Relaxed structures from a DFT study of Si on Al's site at the top of the slip by 1/6[11-2] on (111) in Al (Fm-3m)

They can include metastable forms and reference structures, such as a clean host or a free molecule. Learned potentials proposed many of the starting structures, and made any amorphous part.

A guest at one site (Al119Si), relaxed in r2SCAN with the slip held:
120
Lattice="8.4746 -4.8928 0 0 9.7857 0 -0.5367 1.3211 23.1766" pbc="T T T"
Al 5.649 -1.632 1.102
Al 1.413 0.816 1.102
Al 4.237 0.815 1.102
Al 7.062 0.816 1.101
Al 0 3.262 1.103
Al 2.825 3.263 1.102
Al 5.65 3.262 1.103
Al 1.412 5.708 1.101
Al 4.238 5.708 1.102
Al 7.063 5.709 1.101
Al 0.001 8.155 1.101
Al 2.825 8.155 1.103
Al 4.237 -0.816 3.41
Al 7.063 -0.816 3.41
Al 0 1.63 3.41
Al 2.825 1.631 3.409
Al 5.65 1.631 3.41
Al 1.413 4.078 3.41
Al 4.238 4.078 3.41
Al 7.062 4.077 3.41
Al 0 6.525 3.411
Al 2.825 6.524 3.409
Al 5.65 6.523 3.41
Al 1.411 8.97 3.41
Al 7.064 -2.448 5.721
Al 2.826 0.002 5.718
Al 5.65 0 5.723
Al 1.415 2.446 5.718
Al 4.235 2.445 5.719
Al 7.061 2.447 5.724
Al 0 4.893 5.721
Al 2.825 4.893 5.723
Al 5.649 4.892 5.724
Al 1.412 7.342 5.721
Al 4.237 7.339 5.721
Al 0 9.785 5.725
Al 5.654 -1.635 8.024
Al 1.417 0.818 8.028
Al 4.236 0.815 8.028
Al 7.061 0.815 8.032
Al 0.001 3.26 8.024
Al 2.823 3.261 8.028
Al 5.646 3.26 8.03
Al 1.411 5.714 8.024
Al 4.237 5.708 8.031
Al 7.064 5.706 8.034
Al -0.001 8.157 8.033
Al 2.824 8.156 8.024
Al 4.237 -0.821 10.325
Al 7.06 -0.818 10.339
Al 0.034 1.634 10.348
Si 2.838 1.638 10.279
Al 5.618 1.626 10.349
Al 1.408 4.08 10.324
Al 4.217 4.053 10.349
Al -0.005 6.529 10.343
Al 2.822 6.523 10.339
Al 5.652 6.517 10.343
Al 1.432 8.998 10.348
Al 7.06 4.076 10.352
Al 5.112 -1.931 12.719
Al 7.945 -1.941 12.719
Al 0.851 0.491 12.746
Al 3.685 0.527 12.668
Al 6.525 0.505 12.721
Al 2.299 2.927 12.668
Al 7.94 2.944 12.734
Al 5.13 2.962 12.741
Al 0.883 5.393 12.719
Al 3.7 5.399 12.721
Al 6.519 5.404 12.735
Al 2.292 7.851 12.719
Al 7.937 -3.57 15.046
Al 3.7 -1.116 15.026
Al 6.526 -1.126 15.038
Al 2.293 1.324 15.024
Al 5.109 1.317 15.034
Al 7.939 1.316 15.039
Al 0.884 3.763 15.026
Al 3.696 3.766 15.034
Al 6.526 3.768 15.049
Al 2.287 6.215 15.038
Al 5.109 6.217 15.039
Al 0.877 8.658 15.046
Al 6.524 -2.756 17.35
Al 2.29 -0.308 17.345
Al 5.112 -0.309 17.345
Al 7.94 -0.313 17.346
Al 0.879 2.137 17.345
Al 3.7 2.137 17.345
Al 6.524 2.135 17.347
Al 2.288 4.583 17.344
Al 5.111 4.583 17.346
Al 0.875 7.028 17.35
Al 3.699 7.033 17.346
Al 7.939 4.583 17.352
Al 5.113 -1.941 19.66
Al 7.938 -1.941 19.659
Al 0.877 0.506 19.659
Al 3.701 0.505 19.659
Al 6.526 0.505 19.658
Al 2.289 2.953 19.659
Al 5.113 2.952 19.658
Al 7.937 2.951 19.661
Al 0.875 5.398 19.659
Al 3.7 5.399 19.659
Al 6.524 5.398 19.661
Al 2.288 7.846 19.659
Al 7.938 -3.572 21.967
Al 3.7 -1.126 21.967
Al 6.525 -1.126 21.967
Al 2.288 1.32 21.967
Al 5.113 1.321 21.966
Al 7.938 1.321 21.967
Al 0.875 3.767 21.968
Al 3.701 3.768 21.967
Al 6.525 3.768 21.968
Al 2.288 6.214 21.967
Al 5.113 6.214 21.968
Al 0.876 8.66 21.967

A guest at one site (Al119Si), relaxed in r2SCAN with the slip held:
120
Lattice="8.4746 -4.8928 0 0 9.7857 0 -0.5367 1.3211 23.1766" pbc="T T T"
Al 5.649 -1.631 1.105
Al 1.412 0.816 1.104
Al 4.237 0.816 1.105
Al 7.062 0.816 1.107
Al 0 3.261 1.105
Al 2.825 3.262 1.105
Al 5.65 3.262 1.105
Al 1.413 5.708 1.104
Al 4.238 5.708 1.107
Al 7.063 5.708 1.106
Al 0 8.155 1.106
Al 2.824 8.155 1.106
Al 4.236 -0.815 3.417
Al 7.063 -0.816 3.414
Al 0.003 1.629 3.412
Al 2.822 1.629 3.412
Al 5.648 1.631 3.414
Al 1.413 4.076 3.417
Al 4.236 4.076 3.414
Al 7.063 4.077 3.416
Al 0 6.526 3.413
Al 2.825 6.525 3.413
Al 5.651 6.523 3.413
Al 1.412 8.973 3.412
Al 7.066 -2.448 5.72
Al 2.819 0.004 5.726
Al 5.649 -0.001 5.722
Al 1.413 2.439 5.726
Al 4.233 2.444 5.722
Al 7.062 2.447 5.721
Al 0.001 4.892 5.721
Al 2.824 4.893 5.722
Al 5.651 4.892 5.721
Al 1.412 7.343 5.72
Al 4.237 7.34 5.721
Al 0.006 9.79 5.725
Al 5.651 -1.631 8.024
Si 1.411 0.815 7.994
Al 4.224 0.815 8.023
Al 7.063 0.816 8.022
Al 0.006 3.251 8.019
Al 2.818 3.251 8.023
Al 5.649 3.261 8.022
Al 1.413 5.709 8.024
Al 4.239 5.709 8.022
Al 7.074 5.709 8.02
Al 0.006 8.165 8.02
Al 2.819 8.165 8.02
Al 4.232 -0.813 10.333
Al 7.061 -0.815 10.332
Al 0.011 1.626 10.316
Al 2.813 1.624 10.324
Al 5.649 1.631 10.334
Al 1.412 4.072 10.333
Al 4.236 4.076 10.334
Al 7.069 4.081 10.331
Al 0.002 6.524 10.334
Al 2.824 6.523 10.333
Al 5.651 6.525 10.334
Al 1.415 8.982 10.316
Al 5.112 -1.941 12.72
Al 7.94 -1.944 12.712
Al 0.879 0.507 12.711
Al 3.701 0.507 12.72
Al 6.526 0.504 12.718
Al 2.29 2.952 12.72
Al 5.112 2.952 12.719
Al 7.937 2.953 12.719
Al 0.875 5.397 12.72
Al 3.699 5.399 12.719
Al 6.526 5.397 12.718
Al 2.285 7.848 12.712
Al 7.939 -3.572 15.036
Al 3.7 -1.125 15.036
Al 6.527 -1.127 15.037
Al 2.288 1.321 15.038
Al 5.113 1.321 15.038
Al 7.937 1.321 15.038
Al 0.875 3.767 15.036
Al 3.701 3.767 15.038
Al 6.526 3.768 15.039
Al 2.287 6.216 15.037
Al 5.113 6.213 15.038
Al 0.876 8.661 15.036
Al 6.526 -2.756 17.348
Al 2.289 -0.311 17.348
Al 5.113 -0.31 17.349
Al 7.937 -0.309 17.348
Al 0.876 2.137 17.349
Al 3.701 2.137 17.348
Al 2.288 4.583 17.349
Al 5.113 4.583 17.35
Al 7.939 4.583 17.348
Al 0.876 7.03 17.349
Al 3.7 7.029 17.349
Al 6.526 2.136 17.35
Al 5.113 -1.941 19.661
Al 7.937 -1.941 19.662
Al 0.876 0.505 19.661
Al 3.701 0.506 19.661
Al 6.526 0.506 19.661
Al 2.289 2.952 19.661
Al 5.113 2.952 19.662
Al 7.938 2.952 19.661
Al 0.876 5.399 19.661
Al 3.7 5.399 19.662
Al 6.525 5.398 19.662
Al 2.288 7.844 19.661
Al 7.938 -3.572 21.97
Al 3.7 -1.126 21.97
Al 6.525 -1.125 21.971
Al 2.288 1.321 21.97
Al 5.113 1.322 21.97
Al 7.938 1.32 21.97
Al 0.876 3.768 21.97
Al 3.7 3.768 21.97
Al 6.526 3.767 21.969
Al 2.289 6.213 21.969
Al 5.113 6.214 21.97
Al 0.876 8.66 21.971

A guest at one site (Al119Si), relaxed in r2SCAN with the slip held:
120
Lattice="8.4746 -4.8928 0 0 9.7857 0 -0.5367 1.3211 23.1766" pbc="T T T"
Al 5.651 -1.631 1.106
Al 1.412 0.818 1.106
Al 4.235 0.816 1.111
Al 7.063 0.814 1.107
Al 0.003 3.26 1.106
Al 2.822 3.26 1.106
Al 5.649 3.262 1.106
Al 1.413 5.706 1.111
Al 4.237 5.707 1.107
Al 7.064 5.709 1.11
Al 0 8.156 1.106
Al 2.824 8.156 1.106
Al 4.238 -0.815 3.412
Al 7.067 -0.818 3.412
Al 0.006 1.635 3.419
Al 2.818 1.636 3.419
Al 5.65 1.63 3.412
Al 1.413 4.07 3.419
Al 4.233 4.075 3.412
Al 7.062 4.078 3.411
Al 0.001 6.524 3.412
Al 2.824 6.524 3.412
Al 5.65 6.523 3.411
Al 1.412 8.975 3.412
Al 7.075 -2.446 5.714
Al 2.819 0.011 5.715
Al 5.65 0 5.714
Si 1.412 2.446 5.718
Al 4.225 2.446 5.714
Al 7.062 2.446 5.714
Al 0.006 4.882 5.714
Al 2.818 4.882 5.713
Al 5.65 4.893 5.714
Al 1.413 7.34 5.714
Al 4.238 7.339 5.714
Al 0.006 9.796 5.715
Al 5.649 -1.63 8.015
Al 1.413 0.822 8.008
Al 4.234 0.817 8.015
Al 7.062 0.815 8.015
Al 0.006 3.259 8.008
Al 2.819 3.258 8.008
Al 5.65 3.263 8.015
Al 1.412 5.705 8.015
Al 4.237 5.708 8.015
Al 7.066 5.711 8.016
Al 0.001 8.154 8.016
Al 2.824 8.154 8.015
Al 4.237 -0.815 10.331
Al 7.064 -0.817 10.328
Al 0.002 1.632 10.333
Al 2.823 1.632 10.332
Al 5.649 1.631 10.331
Al 1.412 4.076 10.332
Al 4.236 4.077 10.327
Al 7.062 4.078 10.331
Al 0.001 6.523 10.331
Al 2.824 6.523 10.331
Al 5.65 6.523 10.331
Al 1.412 8.971 10.328
Al 5.113 -1.941 12.72
Al 7.938 -1.94 12.72
Al 0.876 0.505 12.721
Al 3.701 0.506 12.719
Al 6.526 0.505 12.72
Al 2.288 2.952 12.72
Al 5.113 2.953 12.719
Al 7.937 2.952 12.72
Al 0.876 5.398 12.719
Al 3.701 5.398 12.719
Al 6.526 5.399 12.722
Al 2.288 7.845 12.72
Al 7.938 -3.572 15.04
Al 3.7 -1.126 15.041
Al 6.526 -1.125 15.04
Al 2.288 1.32 15.04
Al 5.113 1.322 15.04
Al 7.938 1.321 15.04
Al 0.876 3.768 15.041
Al 3.701 3.767 15.04
Al 6.525 3.767 15.041
Al 2.288 6.214 15.041
Al 5.112 6.214 15.04
Al 0.876 8.661 15.04
Al 6.525 -2.756 17.351
Al 2.288 -0.31 17.351
Al 5.113 -0.31 17.351
Al 7.937 -0.31 17.351
Al 0.876 2.136 17.351
Al 3.701 2.137 17.351
Al 6.526 2.137 17.351
Al 2.289 4.583 17.351
Al 5.113 4.583 17.351
Al 7.938 4.582 17.351
Al 0.876 7.03 17.351
Al 3.7 7.03 17.351
Al 5.113 -1.94 19.663
Al 7.938 -1.941 19.664
Al 0.876 0.506 19.664
Al 3.7 0.505 19.663
Al 6.526 0.506 19.664
Al 2.288 2.952 19.663
Al 5.113 2.953 19.663
Al 7.938 2.951 19.662
Al 0.875 5.399 19.663
Al 3.7 5.399 19.663
Al 6.526 5.398 19.662
Al 2.289 7.844 19.663
Al 7.938 -3.572 21.972
Al 3.701 -1.125 21.973
Al 6.526 -1.125 21.972
Al 2.287 1.321 21.972
Al 5.113 1.321 21.97
Al 7.938 1.321 21.972
Al 0.875 3.768 21.971
Al 3.7 3.768 21.972
Al 6.526 3.768 21.973
Al 2.288 6.214 21.972
Al 5.113 6.214 21.971
Al 0.876 8.66 21.97

A guest at one site (Al119Si), relaxed in r2SCAN with the slip held:
120
Lattice="8.4746 -4.8928 0 0 9.7857 0 -0.5367 1.3211 23.1766" pbc="T T T"
Al 5.649 -1.63 1.106
Al 1.419 0.82 1.113
Al 4.23 0.82 1.113
Al 7.062 0.815 1.106
Al 0.004 3.26 1.106
Al 2.825 3.254 1.113
Al 5.646 3.26 1.106
Al 1.413 5.708 1.105
Al 4.237 5.708 1.105
Al 7.063 5.708 1.106
Al 0 8.155 1.105
Al 2.825 8.159 1.105
Al 4.231 -0.805 3.405
Al 7.062 -0.815 3.405
Al 0.012 1.631 3.405
Si 2.825 1.631 3.404
Al 5.637 1.632 3.404
Al 1.418 4.067 3.404
Al 4.232 4.066 3.404
Al 7.062 4.077 3.405
Al 0 6.524 3.405
Al 2.825 6.524 3.405
Al 5.65 6.524 3.405
Al 1.419 8.981 3.405
Al 7.063 -2.445 5.707
Al 2.824 0.008 5.7
Al 5.645 0.002 5.707
Al 1.419 2.442 5.7
Al 4.231 2.442 5.7
Al 7.062 2.447 5.707
Al 0 4.892 5.707
Al 2.825 4.888 5.708
Al 5.65 4.892 5.708
Al 1.414 7.339 5.708
Al 4.236 7.339 5.708
Al 0.004 9.788 5.708
Al 5.649 -1.631 8.014
Al 1.415 0.817 8.015
Al 4.235 0.817 8.015
Al 7.061 0.816 8.015
Al 0.002 3.26 8.011
Al 2.825 3.26 8.015
Al 5.648 3.261 8.011
Al 1.413 5.708 8.015
Al 4.237 5.707 8.015
Al 7.063 5.708 8.015
Al 0.001 8.155 8.015
Al 2.824 8.157 8.011
Al 4.237 -0.815 10.333
Al 7.063 -0.816 10.334
Al 0 1.631 10.334
Al 2.825 1.631 10.334
Al 5.65 1.631 10.333
Al 1.413 4.077 10.333
Al 4.238 4.077 10.333
Al 7.062 4.077 10.335
Al 0 6.524 10.333
Al 2.825 6.524 10.335
Al 5.649 6.524 10.333
Al 1.412 8.97 10.334
Al 5.113 -1.941 12.724
Al 7.938 -1.941 12.723
Al 0.876 0.505 12.723
Al 3.701 0.505 12.723
Al 6.525 0.506 12.723
Al 2.288 2.952 12.724
Al 5.113 2.952 12.723
Al 7.938 2.952 12.724
Al 0.876 5.399 12.723
Al 3.701 5.398 12.724
Al 6.525 5.399 12.724
Al 2.288 7.846 12.723
Al 7.938 -3.572 15.043
Al 3.701 -1.126 15.043
Al 6.525 -1.125 15.043
Al 2.288 1.321 15.043
Al 5.113 1.321 15.043
Al 7.938 1.321 15.043
Al 0.875 3.768 15.044
Al 3.701 3.768 15.043
Al 6.526 3.767 15.043
Al 2.288 6.214 15.043
Al 5.113 6.214 15.043
Al 0.876 8.66 15.043
Al 6.526 -2.756 17.353
Al 2.288 -0.31 17.354
Al 5.112 -0.31 17.353
Al 7.938 -0.31 17.354
Al 0.876 2.137 17.354
Al 3.7 2.136 17.354
Al 6.525 2.137 17.353
Al 2.288 4.584 17.354
Al 5.113 4.583 17.354
Al 7.939 4.583 17.353
Al 0.875 7.029 17.353
Al 3.701 7.029 17.353
Al 5.113 -1.941 19.667
Al 7.938 -1.941 19.666
Al 0.876 0.506 19.666
Al 3.7 0.506 19.666
Al 6.526 0.505 19.664
Al 2.288 2.952 19.666
Al 5.113 2.952 19.665
Al 7.938 2.952 19.667
Al 0.876 5.398 19.666
Al 3.7 5.398 19.666
Al 6.525 5.399 19.665
Al 2.288 7.845 19.664
Al 7.94 -3.571 21.977
Al 3.7 -1.124 21.973
Al 6.527 -1.126 21.973
Al 2.288 1.324 21.973
Al 5.111 1.322 21.978
Al 7.939 1.32 21.974
Al 0.878 3.766 21.973
Al 3.698 3.766 21.973
Al 6.524 3.768 21.973
Al 2.288 6.212 21.978
Al 5.112 6.213 21.973
Al 0.876 8.662 21.973

A guest at one site (Al119Si), relaxed in r2SCAN with the slip held:
120
Lattice="8.4746 -4.8928 0 0 9.7857 0 -0.5367 1.3211 23.1766" pbc="T T T"
Al 5.65 -1.631 1.098
Si 1.414 0.816 1.102
Al 4.224 0.815 1.098
Al 7.062 0.815 1.099
Al 0.006 3.251 1.098
Al 2.818 3.25 1.098
Al 5.65 3.262 1.098
Al 1.412 5.708 1.098
Al 4.237 5.708 1.099
Al 7.076 5.708 1.099
Al 0.007 8.166 1.099
Al 2.818 8.166 1.099
Al 4.233 -0.813 3.397
Al 7.062 -0.816 3.397
Al 0.007 1.626 3.389
Al 2.817 1.626 3.388
Al 5.649 1.632 3.397
Al 1.412 4.073 3.398
Al 4.237 4.077 3.397
Al 7.067 4.08 3.397
Al 0.001 6.524 3.397
Al 2.824 6.524 3.397
Al 5.65 6.524 3.396
Al 1.412 8.979 3.389
Al 7.065 -2.448 5.701
Al 2.822 0.002 5.706
Al 5.649 0 5.706
Al 1.413 2.444 5.706
Al 4.235 2.446 5.701
Al 7.063 2.447 5.705
Al 0.001 4.892 5.706
Al 2.824 4.891 5.706
Al 5.651 4.892 5.706
Al 1.412 7.342 5.7
Al 4.237 7.34 5.705
Al 0.003 9.787 5.705
Al 5.65 -1.631 8.016
Al 1.412 0.816 8.016
Al 4.237 0.815 8.015
Al 7.062 0.816 8.014
Al 0.001 3.262 8.015
Al 2.825 3.261 8.015
Al 5.649 3.262 8.016
Al 1.412 5.709 8.016
Al 4.237 5.708 8.014
Al 7.062 5.708 8.015
Al 0 8.155 8.015
Al 2.825 8.155 8.015
Al 4.237 -0.816 10.335
Al 7.063 -0.815 10.336
Al 0 1.631 10.336
Al 2.825 1.631 10.336
Al 5.649 1.63 10.336
Al 1.412 4.077 10.335
Al 4.237 4.078 10.336
Al 7.062 4.077 10.335
Al -0.001 6.525 10.336
Al 2.825 6.524 10.336
Al 5.65 6.523 10.336
Al 1.413 8.97 10.336
Al 5.112 -1.941 12.726
Al 7.937 -1.94 12.727
Al 0.876 0.505 12.726
Al 3.7 0.506 12.726
Al 6.526 0.506 12.726
Al 2.289 2.953 12.726
Al 5.113 2.952 12.726
Al 7.938 2.952 12.726
Al 0.876 5.398 12.726
Al 3.7 5.399 12.726
Al 6.526 5.398 12.726
Al 2.288 7.844 12.726
Al 7.938 -3.572 15.047
Al 3.7 -1.126 15.046
Al 6.526 -1.125 15.047
Al 2.288 1.321 15.046
Al 5.113 1.322 15.046
Al 7.938 1.321 15.046
Al 0.875 3.768 15.046
Al 3.7 3.768 15.047
Al 6.526 3.767 15.046
Al 2.288 6.213 15.046
Al 5.113 6.214 15.046
Al 0.876 8.661 15.047
Al 6.526 -2.756 17.358
Al 2.287 -0.31 17.358
Al 5.113 -0.31 17.356
Al 7.938 -0.311 17.358
Al 0.876 2.136 17.356
Al 3.7 2.137 17.357
Al 6.526 2.137 17.359
Al 2.288 4.582 17.358
Al 5.113 4.583 17.357
Al 7.938 4.584 17.358
Al 0.876 7.029 17.356
Al 3.701 7.029 17.359
Al 5.114 -1.941 19.669
Al 7.941 -1.943 19.669
Al 0.876 0.509 19.668
Al 3.698 0.507 19.674
Al 6.526 0.504 19.669
Al 2.286 2.95 19.669
Al 5.112 2.953 19.669
Al 7.938 2.954 19.669
Al 0.876 5.396 19.674
Al 3.7 5.397 19.669
Al 6.528 5.399 19.674
Al 2.287 7.846 19.669
Al 7.946 -3.567 21.983
Al 3.7 -1.125 21.974
Al 6.53 -1.128 21.974
Al 2.281 1.326 21.983
Al 5.112 1.32 21.974
Al 7.939 1.321 21.973
Al 0.876 3.758 21.983
Al 3.696 3.765 21.973
Al 6.525 3.768 21.973
Al 2.287 6.214 21.974
Al 5.113 6.213 21.974
Al 0.876 8.665 21.973
